Computed properties of Zr2V2Ge3 (C2/m)

Zr2V2Ge3 was modelled from Zr2V2C3 (C2/m; itself a constructed crystal) by replacing C by Ge.

The geometry is from r2SCAN (VASP, 520 eV cutoff) under symmetry constraints. Single-point runs followed with LDA (VASP). Values from PBEsol (GPAW) and the machine-learned potential PET-OMAD-S follow a separate relaxation.

Computing times, on virtual CPUs of a shared Intel Xeon server
Method | k-points | One run
r2SCAN (VASP) | 10×10×6 | not given
r2SCAN (GPAW) | 10×10×6 | 7 min on 8 CPUs
PBEsol (GPAW) | 10×10×6 | 3.3 min on 6 CPUs
LDA (VASP) | 10×10×6 | not given
PET-OMAD-S | n/a | under 1 s on 1 CPU
One run is the wall time to compute the 7-atom cell from scratch, at fixed geometry with those k-points, plus any analysis of its bands, orbitals and charges, which differs between methods.

The cell's proportions changed by 42% as it relaxed. The density of states is a broadened average over interpolated bands, and can be 20% or more from the value at the Fermi level itself.

data_Zr2V2Ge3
_symmetry_space_group_name_H-M 'C2/m'
_symmetry_Int_Tables_number 12
_cell_length_a 10.312
_cell_length_b 3.627
_cell_length_c 6.9
_cell_angle_alpha 90
_cell_angle_beta 112.62
_cell_angle_gamma 90
loop_
_atom_site_label
_atom_site_fract_x
_atom_site_fract_y
_atom_site_fract_z
Ge1 0 0 0
Ge2 0.6873 0 0.2068
V1 0.1353 0 0.4257
Zr1 0.3961 0 0.2384

At 0 K, PET-OMAD-S finds no imaginary vibration in a supercell of 56 atoms.

Property | r2SCAN | PBEsol | PET-OMAD-S | LDA
Formation energy (eV/atom) | −0.403 | −0.427 | −0.420 | n/a
Volume per atom (Å³) | 17.02 | 16.63 | 16.56 | n/a
Bulk modulus (GPa) | n/a | n/a | 137 | n/a
Density of states at E_F (states/eV per atom) | 0.48 | 0.58 | n/a | 0.55

It has no band gap in r2SCAN, and the states at the Fermi level are mainly V d and Zr d.